Relaxed structures: Ir(111) on TiO2(101) (anatase structure)

The metal film is strained to fit the substrate, and the learned potential PET-MAD placed it. DFT then relaxed the substrate's upper half and the film's two nearest planes, with the rest of the film rigid.

The substrate's slab alone (48 O and 24 Ti atoms), relaxed in r2SCAN+rVV10:
72
Lattice="-4.1556 3.5429 0 -9.3766 -10.6286 0 0 0 28.9699" pbc="T T F"
O -9.373 -8.618 5.5
O -8.068 -5.075 5.5
O -6.762 -1.533 5.5
O -5.457 2.01 5.5
O -10.72 -6.11 6.119
O -9.415 -2.567 6.119
O -3.954 -2.567 6.119
O -2.648 0.976 6.119
Ti -10.883 -8.061 6.312
Ti -9.578 -4.518 6.312
Ti -4.117 -4.518 6.312
Ti -2.812 -0.976 6.312
O -12.723 -7.383 6.901
O -7.262 -7.383 6.901
O -5.957 -3.84 6.901
O -4.652 -0.298 6.901
Ti -8.261 -9.027 6.95
Ti -6.956 -5.484 6.95
Ti -5.651 -1.941 6.95
Ti -4.346 1.602 6.95
O -10.04 -8.372 7.853
O -8.734 -4.829 7.853
O -7.429 -1.286 7.853
O -1.968 -1.286 7.853
O -12.087 -5.606 8.957
O -6.627 -5.606 8.957
O -5.321 -2.063 8.957
O -4.016 1.48 8.957
Ti -9.616 -8.528 9.723
Ti -8.311 -4.986 9.723
Ti -7.006 -1.443 9.723
Ti -1.545 -1.443 9.723
O -9.312 -6.629 9.87
O -8.007 -3.086 9.87
O -6.702 0.457 9.87
O -1.241 0.457 9.87
O -11.373 -7.881 10.398
O -10.067 -4.338 10.398
O -4.607 -4.338 10.398
O -3.301 -0.796 10.398
Ti -11.104 -5.968 10.512
Ti -5.644 -5.968 10.512
Ti -4.338 -2.426 10.512
Ti -3.033 1.117 10.512
O -8.591 -8.906 11.332
O -7.286 -5.363 11.332
O -5.981 -1.82 11.332
O -4.675 1.723 11.332
O -10.641 -6.139 12.423
O -9.335 -2.596 12.423
O -3.875 -2.596 12.423
O -2.569 0.947 12.423
Ti -8.225 -9.041 13.365
O -13.389 -7.138 13.384
O -7.928 -7.138 13.384
Ti -6.919 -5.498 13.365
O -6.623 -3.595 13.384
Ti -5.614 -1.955 13.365
O -5.318 -0.052 13.384
Ti -4.309 1.587 13.365
Ti -9.77 -6.46 13.938
Ti -8.464 -2.917 13.938
Ti -3.004 -2.917 13.938
Ti -1.698 0.626 13.938
O -9.94 -8.409 14.149
O -8.635 -4.866 14.149
O -7.329 -1.323 14.149
O -1.869 -1.323 14.149
O -11.274 -5.906 14.79
O -5.813 -5.906 14.79
O -4.508 -2.363 14.79
O -3.202 1.18 14.79

The strained film alone (48 Ir atoms), relaxed in r2SCAN+rVV10:
48
Lattice="-4.1556 3.5429 0 -9.3766 -10.6286 0 0 0 28.9699" pbc="T T F"
Ir -9.38 -9.729 17.153
Ir -11.458 -7.958 17.153
Ir -8.856 -7.072 17.153
Ir -6.254 -6.186 17.153
Ir -10.934 -5.301 17.153
Ir -8.332 -4.415 17.153
Ir -5.73 -3.529 17.153
Ir -3.129 -2.643 17.153
Ir -7.808 -1.758 17.153
Ir -5.207 -0.872 17.153
Ir -2.605 0.014 17.153
Ir -4.683 1.785 17.153
Ir -8.33 -8.551 19.322
Ir -10.408 -6.78 19.322
Ir -7.806 -5.894 19.322
Ir -5.204 -5.009 19.322
Ir -9.884 -4.123 19.322
Ir -7.282 -3.237 19.322
Ir -4.681 -2.351 19.322
Ir -2.079 -1.466 19.322
Ir -6.758 -0.58 19.322
Ir -4.157 0.306 19.322
Ir -1.555 1.191 19.322
Ir -3.633 2.963 19.322
Ir -9.885 -8.261 21.493
Ir -7.283 -7.376 21.493
Ir -11.963 -6.49 21.493
Ir -9.361 -5.604 21.493
Ir -6.759 -4.719 21.493
Ir -4.158 -3.833 21.493
Ir -8.837 -2.947 21.493
Ir -6.236 -2.061 21.493
Ir -3.634 -1.176 21.493
Ir -1.032 -0.29 21.493
Ir -5.712 0.596 21.493
Ir -3.11 1.481 21.493
Ir -9.367 -9.738 23.707
Ir -11.445 -7.966 23.707
Ir -8.843 -7.081 23.707
Ir -6.242 -6.195 23.707
Ir -10.921 -5.309 23.707
Ir -8.319 -4.423 23.707
Ir -5.718 -3.538 23.707
Ir -3.116 -2.652 23.707
Ir -7.795 -1.766 23.707
Ir -5.194 -0.88 23.707
Ir -2.592 0.005 23.707
Ir -4.67 1.777 23.707
